Relaxed structures: amorphous La56Al33Zr11 oxide

A learned potential made each cell by melting and quenching, and DFT then relaxed it at 0 K.

A cell of the glass, with its volume free (Al13La21O59Zr4), relaxed in r2SCAN+rVV10:
97
Lattice="11.2903 0 0 0 11.2903 0 0 0 11.2903" pbc="T T T"
O 5.658 1.863 0.19
Al 1.756 11.027 0.291
Al 2.569 8.307 0.397
O 0.47 0.858 0.516
La 5.752 8.016 0.642
O 3.671 4.38 0.713
Al 8.975 6.746 0.821
O 3.172 0.586 0.998
O 8.674 8.456 1.145
La 7.008 0.005 1.219
O 7.6 3.496 1.192
Al 10.076 9.613 1.207
O 9.203 11.193 1.155
O 10.668 3.283 1.292
La 1.594 5.268 1.286
O 1.776 9.591 1.291
O 7.305 6.275 1.399
O 3.601 7.349 1.509
Al 0.542 2.075 1.733
O 10.29 6.089 1.781
La 4.216 2.589 2.027
O 1.938 2.967 2.313
Al 7.088 4.764 2.288
O 6.263 9.506 2.581
O 10.618 9.346 2.885
La 9.144 2.432 3.033
O 5.689 4.213 3.179
O 7.067 1.129 3.287
O 0.068 1.348 3.334
Al 3.452 7.238 3.262
Al 9.937 5.451 3.359
La 1.823 10.826 3.4
O 8.368 4.684 3.473
O 2.125 6.145 3.625
La 8.453 8.528 3.584
O 2.908 8.801 3.906
O 5.047 7.132 3.968
O 10.831 4.187 4.177
O 3.723 0.348 4.451
O 9.922 6.8 4.47
La 1.391 2.925 4.709
La 4.984 9.702 4.706
La 0.625 8.079 4.755
Al 5.397 3.961 4.886
Al 7.098 1.198 5.029
O 3.695 3.459 4.96
O 8.753 1.714 5.414
Al 5.762 6.856 5.544
O 7.336 7.596 5.518
O 9.286 9.453 5.632
O 1.061 10.19 5.634
O 6.206 2.59 5.664
O 6.433 11.151 5.973
O 5.633 5.223 6.064
La 10.346 0.137 6.229
La 10.317 5.333 6.426
La 2.897 5.594 6.499
O 1.389 1.333 6.564
La 4.206 1.587 6.644
O 0.812 6.767 6.586
O 4.665 7.76 6.589
Al 8.441 8.359 6.704
O 0.953 4.053 6.772
O 9.475 7.281 7.621
Zr 1.829 10.721 7.84
La 7.763 2.546 7.862
O 3.41 3.675 7.865
O 7.254 8.73 7.95
O 8.494 0.234 8.041
O 4.462 10.27 7.953
O 2.208 8.765 8.067
O 8.985 4.471 8.16
O 11.173 10.352 8.174
Zr 6.681 10.644 8.196
Zr 1.457 2.819 8.33
O 5.84 1.31 8.413
O 2.81 1.241 8.597
O 3.201 6.408 8.577
Zr 4.135 8.202 8.571
O 10.856 2.133 8.768
La 7.616 6.277 8.897
La 0.213 8.001 9.163
O 6.529 4.117 9.712
La 4.192 4.762 9.812
O 5.548 6.994 9.776
O 1.898 10.645 9.916
La 10.044 0.261 10.012
O 1.219 4.022 9.993
La 4.297 0.28 10.16
O 8.387 2.134 10.248
O 6.44 10.363 10.272
La 10.168 3.892 10.369
O 9.284 6.244 10.475
O 3.879 8.937 10.642
O 10.684 9.413 10.863
Al 6.973 2.932 10.95
O 1.475 7.114 11.029

A cell of the glass, with its volume free (Al13La23O62Zr4), relaxed in r2SCAN+rVV10:
102
Lattice="11.4192 0 0 0 11.4192 0 0 0 11.4192" pbc="T T T"
O 10.544 8.167 0.047
O 3.804 4.023 0.228
La 10.524 3.803 0.27
Al 9.068 7.262 0.29
O 9.968 1.156 0.647
O 6.064 5.598 0.553
O 9.261 5.593 0.63
O 3.198 10.952 0.723
O 1.505 5.367 0.794
Zr 5.367 11.03 0.872
Al 2.355 3.858 1.299
La 9.885 10.26 1.255
O 1.073 2.689 1.377
Al 4.765 4.795 1.524
O 2.019 8.464 1.515
La 7.85 1.773 1.593
La 5.901 7.757 1.624
O 7.375 10.817 1.562
O 8.378 7.876 1.827
O 0.658 11.039 1.797
Al 2.072 6.712 1.863
Al 2.181 10.183 1.944
O 3.862 6.366 1.961
O 5.938 3.592 2.318
O 5.175 0.86 2.536
La 7.901 5.101 2.561
O 9.437 3.334 2.688
O 3.433 3.924 2.712
O 5.06 9.538 2.783
La 11.366 1.631 3.216
O 10.361 9.197 3.36
O 1.391 6.402 3.489
Al 9.043 8.064 3.457
O 9.133 0.524 3.721
Zr 4.566 2.378 3.672
O 6.149 6.378 3.689
O 2.61 10.291 3.667
O 9.279 6.436 4.033
La 6.673 10.997 4.019
Al 4.072 9.439 4.235
O 2.722 1.456 4.254
La 3.875 5.785 4.404
La 0.933 8.559 4.458
O 8.064 8.985 4.583
O 0.738 3.257 4.739
O 3.37 7.952 4.758
O 0.309 11.288 4.823
O 6.153 2.073 4.877
Al 2.1 11.395 5.125
La 11.024 5.217 5.196
Zr 9.627 10.59 5.27
O 3.724 3.547 5.44
O 5.018 10.176 5.487
Al 2.137 2.706 5.67
La 7.26 6.891 5.835
La 8.507 2.209 5.91
O 7.73 11.241 6.042
O 7.648 4.547 6.087
O 2.128 9.906 6.204
O 10.683 9.124 6.258
O 0.812 6.948 6.476
O 2.126 1.117 6.621
O 4.922 6.238 6.592
O 10.002 0.458 6.817
O 10.302 3.572 6.92
O 9.6 6.424 6.88
La 5.582 3.721 6.98
Al 10.764 7.677 7.248
La 3.087 7.931 7.173
O 1.7 3.424 7.437
La 5.98 10.752 7.628
La 0.517 10.936 7.711
O 7.152 8.165 7.85
O 4.9 1.375 7.986
O 7.772 2.456 8.091
Al 0.087 3.172 8.155
La 8.844 4.787 8.386
Zr 3.024 1.846 8.45
O 4.478 9.166 8.496
O 9.96 8.313 8.732
O 4.114 3.727 8.823
O 6.622 5.022 8.9
O 11.214 1.654 9.002
O 1.115 8.634 8.953
Al 8.274 8.758 9.052
O 7.915 10.446 9.221
O 2.411 0.033 9.266
O 11.161 4.416 9.416
La 5.726 7.057 9.429
La 8.989 1.012 9.51
O 3.414 6.925 9.609
La 2.304 4.93 9.72
Al 11.109 8.837 9.961
O 2.103 2.628 10.117
La 3.051 9.257 10.333
O 10.946 10.555 10.251
La 5.896 3.362 10.441
O 7.916 7.734 10.472
O 8.298 3.035 10.997
La 1.078 0.868 11.107
O 6.051 1.119 11.224
O 5.235 9.2 11.308

A cell of the glass, with its volume free (Al13La21O61Zr5), relaxed in r2SCAN+rVV10:
100
Lattice="11.3688 0 0 0 11.3688 0 0 0 11.3688" pbc="T T T"
Al 2.228 5.293 0.091
Zr 7.974 7.635 0.141
La 7.029 3.731 0.312
O 6.526 6.197 0.372
O 2.274 10.878 0.45
Zr 2.717 8.872 0.564
O 10.689 11.126 0.623
Al 9.1 0.523 0.745
O 9.224 2.258 0.77
La 6.123 10.542 1.028
O 5.433 1.965 1.148
O 3.003 4.54 1.442
Zr 1.077 0.976 1.452
O 10.101 7.376 1.482
O 4.478 8.67 1.481
O 0.232 2.891 1.905
O 9.179 4.634 1.859
O 7.632 8.603 1.9
La 4.769 6.208 2.14
Al 9.885 3.066 2.181
O 1.446 8.549 2.192
O 8.528 11.257 2.256
O 2.812 1.728 2.385
O 6.059 4.085 2.512
Al 9.949 6.024 2.574
La 10.395 9.56 2.651
O 0.398 0.049 3.11
O 5.694 0.199 3.118
Zr 4.98 2.385 3.154
La 1.823 4.28 3.488
O 0.014 5.624 3.453
O 9.312 2.493 3.712
O 8.922 6.519 3.879
O 3.125 6.702 3.876
O 3.117 10.148 3.948
Zr 2.118 8.405 4.049
O 5.915 6.353 4.215
La 7.926 0.516 4.279
La 7.358 8.139 4.349
Al 4.657 10.856 4.316
O 3.964 3.728 4.38
La 7.474 4.552 4.423
O 6.505 2.352 4.593
O 9.059 9.805 4.573
La 1.905 0.865 4.689
O 0.273 8.423 4.852
O 4.212 0.967 5.164
Al 10.2 2.637 5.222
O 0.573 2.78 5.181
O 5.695 9.786 5.207
La 10.766 6.275 5.658
O 9.554 4.115 5.896
O 1.747 5.336 5.934
La 4.235 5.707 5.922
O 9.696 1.145 6.046
O 1.007 10.944 6.249
O 8.52 6.739 6.485
O 3.178 8.847 6.493
O 6.301 4.391 6.583
La 10.25 9.898 6.565
Al 4.932 9.168 6.673
La 5.48 2.264 6.769
O 5.764 7.678 7.035
Al 1.988 9.928 7.245
La 1.138 3.683 7.366
O 8.085 9.267 7.46
O 3.531 3.282 7.647
Al 7.488 7.632 7.575
Al 9.413 1.473 7.787
O 7.646 1.699 7.865
O 5.151 10.369 7.922
La 8.405 4.702 8.023
O 0.7 8.955 7.987
O 11.31 5.562 8.109
O 10.437 2.757 8.38
O 3.705 5.962 8.376
O 2.49 11.039 8.543
O 9.842 11.31 8.56
La 1.532 7.014 8.899
Al 3.792 4.327 9.026
O 7.33 6.637 9.007
La 7.322 10.838 8.989
Al 4.005 10.53 9.258
La 5.195 7.163 9.827
O 3.595 8.967 9.933
La 0.431 10.775 9.912
O 2.285 4.244 9.997
O 5.069 3.818 10.098
O 8.72 4.243 10.207
O 4.884 0.2 10.338
O 9.631 7.712 10.362
La 10.842 3.576 10.614
O 6.758 8.921 10.576
O 1.011 1.668 10.843
O 0.87 8.485 10.827
O 7.815 0.163 11.048
La 3.672 2.021 11.162
O 0.513 5.783 11.264
O 3.147 6.764 11.277
Al 11.008 7.336 11.349

A cell of the glass, with its volume free (Al13La23O62Zr4), relaxed in r2SCAN+rVV10:
102
Lattice="11.589 0 0 0 11.589 0 0 0 11.589" pbc="T T T"
O 8.195 9.142 0.149
O 3.27 8.112 0.243
La 9.985 10.574 0.625
O 5.927 6.809 0.681
Al 3.663 9.735 0.677
O 2.425 1.386 0.808
La 7.089 4.532 1.003
O 11.242 5.892 1.046
O 5.382 9.805 1.088
La 5.972 0.856 1.292
O 5.212 3.056 1.587
La 1.948 6.56 1.569
O 9.33 3.587 1.866
O 2.86 10.535 2.096
O 8.064 0.216 2.162
Al 1.893 0.487 2.195
O 3.067 4.516 2.257
O 0.195 11.575 2.321
La 5.791 7.682 2.743
Al 4.636 4.066 2.904
O 8.419 6.712 2.992
O 10.079 9.505 3.018
La 10.408 5.39 3.13
O 5.86 5.275 3.196
O 3.422 8.026 3.217
La 9.623 1.826 3.391
O 2.415 1.276 3.638
Al 2.889 9.618 3.633
Al 11.427 10.4 3.633
Al 7.359 11.069 3.628
O 1.095 5.857 3.667
O 7.17 9.359 3.659
O 5.866 0.493 3.753
O 1.24 9.53 4.235
O 11.266 3.234 4.282
Zr 8.897 8.236 4.271
O 4.493 3.195 4.425
La 1.866 3.737 4.39
Zr 4.181 1.154 4.719
O 8.387 0.021 4.919
O 10.537 7.187 4.92
O 3.624 10.628 4.929
O 8.527 3.014 5.009
O 11.004 11.41 5.023
La 7.214 5.042 5.28
La 1.463 7.238 5.445
O 7.573 7.282 5.546
O 2.555 2.179 6.055
Al 9.629 10.967 6.064
O 3.995 8.165 6.185
O 9.163 9.299 6.293
La 1.377 0.186 6.375
O 3.113 5.603 6.36
La 7.242 1.443 6.544
Al 4.097 9.853 6.468
O 4.875 1.205 6.57
La 10.45 3.426 6.733
O 0.302 5.169 6.737
La 4.267 3.589 7.017
O 6.552 3.59 7.005
O 8.913 5.078 7.018
Al 4.15 6.772 7.209
O 5.657 10.267 7.161
O 9.435 0.666 7.262
La 10.17 7.008 7.343
O 5.794 6.19 7.409
La 6.959 8.37 7.498
O 2.924 10.473 7.65
O 0.826 7.817 7.714
O 11.516 10.787 7.95
O 0.568 1.892 7.958
O 6.707 1.326 8.799
O 2.895 3.847 8.758
O 3.553 7.094 8.837
La 7.397 4.868 8.891
La 1.508 5.74 8.881
O 8.369 7.222 8.919
Zr 10.595 0.804 8.99
Al 1.751 2.562 9.043
La 4.809 11.463 8.975
O 9.836 2.753 9.105
La 1.211 9.452 9.335
O 2.956 1.407 9.642
O 10.924 5.89 9.614
O 5.706 8.643 10.013
Al 7.573 1.037 10.275
O 9.176 0.32 10.388
O 5.407 4.938 10.415
O 0.439 0.197 10.488
O 1.074 3.3 10.481
Zr 4.593 6.892 10.666
O 6.491 11.259 10.808
Al 2.096 0.538 10.918
O 3.097 10.667 10.875
O 8.502 5.11 10.958
La 9.554 7.257 11.045
O 11.156 8.986 10.979
La 10.531 3.926 11.128
O 2.824 5.696 11.135
Al 6.546 9.518 11.306
La 3.5 3.593 11.363
O 7.212 2.245 11.486

A cell of the glass, with its volume free (Al13La21O59Zr4), relaxed in r2SCAN+rVV10:
97
Lattice="11.3528 0 0 0 11.3528 0 0 0 11.3528" pbc="T T T"
O 9.048 3.577 0.005
O 2.508 3.683 0
La 4.269 10.954 0.247
La 1.251 5.882 0.437
Al 1.722 9.011 0.361
O 10.897 1.108 0.71
La 8.575 1.494 0.894
Zr 4.372 3.535 0.956
O 2.787 7.857 1.067
O 7.425 7.301 1.207
O 6.355 0.44 1.33
Al 9.819 4.433 1.362
La 7.45 9.732 1.422
La 5.005 7.235 1.488
O 6.209 4.218 1.645
O 1.276 10.109 1.664
O 3.786 1.839 1.776
O 0.125 4.061 1.792
O 3.537 5.224 1.78
La 1.241 2 1.854
O 4.798 9.566 2.515
O 9.036 5.517 2.552
O 9.005 0.065 2.718
O 8.959 3.086 2.715
Al 8.176 7.031 2.818
O 1.137 6.508 2.921
Al 2.671 5.726 3.236
O 8.791 8.618 3.24
La 10.703 10.15 3.271
Zr 7.329 4.272 3.399
La 2.658 8.994 3.426
La 5.262 0.503 3.568
O 6.795 6.311 3.697
O 0.629 1.047 3.878
O 3.739 6.978 3.864
O 2.198 4.251 4.053
O 6.636 2.434 4.22
La 11.115 4.837 4.18
O 3.124 11.045 4.349
La 8.797 1.433 4.727
O 6.986 11.123 4.833
Al 1.953 0.82 5.02
O 4.916 4.183 5.031
O 10.088 6.578 5.089
O 8.008 4.282 5.348
O 0.489 9.087 5.334
Al 3.21 3.816 5.412
O 3.022 2.092 5.651
O 9.978 10.909 5.672
La 5.085 6.514 5.759
La 8.035 9.435 5.978
Al 11.068 7.639 6.055
Zr 6.345 3.264 6.267
O 11.296 4.047 6.377
O 1.382 0.174 6.562
Al 0.056 10.373 6.589
O 2.965 4.991 6.7
O 6.863 7.623 6.658
O 7.922 2.032 6.893
O 0.998 6.852 6.939
La 8.584 5.836 7.067
O 9.742 8.112 7.138
O 6.207 4.962 7.36
O 5.203 2.444 7.807
Zr 0.967 4.925 7.778
O 4.216 7.476 7.878
La 3.087 1.128 7.955
O 0.197 9.748 8.249
O 7.669 9.95 8.338
Al 8.655 2.226 8.459
O 2.423 3.277 8.487
La 2.123 8.136 8.601
O 10.534 5.831 8.669
O 9.718 0.853 8.848
O 8.734 3.922 8.843
La 4.199 4.949 8.835
La 6.077 8.254 9.063
Al 5.744 1.878 9.405
O 2.1 5.993 9.441
O 7.896 6.844 9.361
Al 8.319 11.166 9.359
O 4.745 0.465 9.54
La 9.892 7.998 9.483
O 7.427 1.398 9.605
O 0.185 3.7 9.694
Al 10.049 4.551 9.911
Al 1.677 2.942 10.025
O 1.863 1.229 10.147
La 0.09 11.165 10.245
O 2.481 9.849 10.366
O 5.349 3.232 10.485
O 5.247 6.226 10.605
O 0.432 8.198 10.875
O 8.898 10.437 10.864
La 7.296 5.294 10.965
O 5.701 9.214 11.189
O 10.151 5.711 11.332

A cell of the glass, with its volume free (Al12La22O61Zr5), relaxed in r2SCAN+rVV10:
100
Lattice="11.3749 0 0 0 11.3749 0 0 0 11.3749" pbc="T T T"
O 3.334 0.311 0.047
O 6.369 10.388 0.229
Al 7.44 1.92 0.25
O 7.928 3.616 0.55
O 0.487 10.436 0.56
O 5.773 1.737 0.731
O 1.812 7.434 0.758
O 9.996 5.946 0.891
La 4.154 3.42 1.103
O 8.506 0.902 1.199
O 1.812 2.509 1.418
Zr 4.808 11.365 1.392
La 10.838 1.116 1.534
O 7.434 7.712 1.584
O 9.92 8.798 1.584
O 3.74 9.537 1.806
O 5.888 4.945 1.926
La 3.818 7.053 2.011
Al 7.403 4.027 2.147
La 0.657 4.863 2.183
La 7.906 10.255 2.223
Zr 9.193 6.929 2.325
O 10.484 3.212 2.394
O 4.01 1.469 2.756
O 3.055 4.937 2.837
Al 2.275 1.711 2.909
La 0.55 9.396 3.039
O 8.312 5.225 3.078
O 5.811 10.874 3.186
O 1.317 0.323 3.287
O 7.205 2.731 3.287
O 10.997 6.895 3.408
O 9.864 10.823 3.367
O 2.312 7.855 3.806
O 5.142 7.597 3.924
O 1.981 2.802 4.307
Al 3.023 4.219 4.441
La 9.344 3.088 4.529
La 6.281 5.551 4.465
La 4.14 9.436 4.476
La 5.778 1.579 4.633
O 8.918 7.502 4.916
O 4.613 3.77 5.061
Al 10.473 6.584 5.085
O 10.633 4.847 5.304
Al 2.058 7.052 5.37
O 0.581 10.02 5.389
O 7.273 0.014 5.65
O 2.422 5.344 5.634
O 7.685 4.152 5.65
La 9.592 10.522 5.676
La 1.231 0.931 5.835
O 3.715 0.812 6.045
O 10.291 1.397 5.989
O 0.431 7.145 6.115
O 3.019 8.139 6.365
Al 8.051 7.478 6.481
O 6.529 6.623 6.569
Al 6.702 10.383 6.934
O 4.999 9.951 7.002
O 7.838 9.093 7.069
La 3.949 3.179 7.348
O 6.206 2.402 7.376
La 0.335 4.631 7.382
O 9.202 6.608 7.449
La 0.989 9.04 7.639
Al 3.876 11.254 7.552
O 1.668 2.583 7.685
La 7.515 4.393 7.832
O 10.617 10.594 7.849
La 4.618 7.45 7.946
O 2.297 10.899 8.223
O 9.822 3.494 8.358
O 6.977 11.124 8.53
O 5.147 5.074 8.581
La 9.691 1.114 8.725
O 4.492 0.997 8.76
Al 6.21 1.357 8.785
O 2.399 5.381 8.837
Al 9.388 6.743 9.167
O 10.992 6.009 9.342
O 2.832 7.952 9.398
O 6.054 8.131 9.742
O 7.473 1.963 9.845
Al 3.844 4.939 9.756
O 8.284 5.526 9.815
O 0.371 8.428 9.939
La 2.02 1.667 10.031
Zr 7.312 9.675 9.993
O 3.676 3.254 10.132
O 8.832 8.141 10.088
Zr 1.395 6.537 10.31
O 11.037 1.819 10.518
O 9.088 10.68 10.482
La 10.064 4.098 10.753
Zr 10.381 9.302 11.075
La 2.506 9.542 11.06
O 4.222 5.776 11.234
O 1.019 4.781 11.295
La 6.699 6.335 11.258
